Relaxed crystal structures

Sr5CuV3O13 (P63/m), relaxed in r2SCAN:
{"group": "P6_3/m", "cell": {"a": 10.15, "c": 7.364}, "sites": [["Sr", "4f", "1/3", "2/3", 0.0021], ["Sr", "6h", 0.252, -0.0074, 0.25], ["V", "6h", 0.4017, 0.3672, 0.25], ["O", "6h", 0.3257, 0.4852, 0.25], ["O", "6h", 0.5971, 0.4662, 0.25], ["O", "12i", 0.347, 0.2508, 0.0655], ["O", "2a", 0, 0, 0.25], ["Cu", "2b", 0, 0, 0]]}

Na2CuVO4 (Pmn21), relaxed in r2SCAN:
{"group": "Pmn2_1", "cell": {"a": 6.538, "b": 6.013, "c": 5.382}, "sites": [["Na", "4b", 0.2489, 0.3209, 0.98], ["Cu", "2a", 0.5, 0.8031, 0.9729], ["V", "2a", 0, 0.8419, -0.0097], ["O", "4b", 0.2207, 0.6935, 0.9106], ["O", "2a", 0, 0.0942, 0.8432], ["O", "2a", 0.5, 0.1198, 0.8042]]}

Na2CuVO4 (Pc), relaxed in r2SCAN:
{"group": "Pn", "cell": {"a": 6.913, "b": 5.752, "c": 5.366, "beta": 90}, "sites": [["Na", "2a", 0.497, 0.8333, 0.99], ["Na", "2a", 0.75, 0.334, -0.0089], ["Cu", "2a", 0.2326, 0.3302, -0.0019], ["V", "2a", -0.0021, 0.8192, 0.0047], ["O", "2a", 0.2036, 0.6648, 0.9168], ["O", "2a", 0.0179, 0.1091, 0.919], ["O", "2a", 0.795, 0.7035, 0.8652], ["O", "2a", 0.9722, 0.8023, 0.3231]]}

Ca5CuV3O13 (P63/m), relaxed in r2SCAN:
{"group": "P6_3/m", "cell": {"a": 9.867, "c": 7.008}, "sites": [["Ca", "4f", "1/3", "2/3", 0.0033], ["Ca", "6h", 0.2582, 0.0099, 0.25], ["V", "6h", 0.4044, 0.3724, 0.25], ["O", "6h", 0.3358, 0.5, 0.25], ["O", "6h", 0.6063, 0.4685, 0.25], ["O", "12i", 0.343, 0.2522, 0.056], ["O", "2a", 0, 0, 0.25], ["Cu", "2b", 0, 0, 0]]}

Ba3Ca2CuV3O13 (P63/m), relaxed in r2SCAN:
{"group": "P6_3/m", "cell": {"a": 10.375, "c": 7.417}, "sites": [["Ca", "4f", "1/3", "2/3", 0.0033], ["Ba", "6h", 0.2559, -0.0089, 0.25], ["V", "6h", 0.4203, 0.3802, 0.25], ["O", "6h", 0.3717, 0.5182, 0.25], ["O", "6h", 0.6097, 0.4554, 0.25], ["O", "12i", 0.3573, 0.265, 0.0692], ["O", "2a", 0, 0, 0.25], ["Cu", "2b", 0, 0, 0]]}
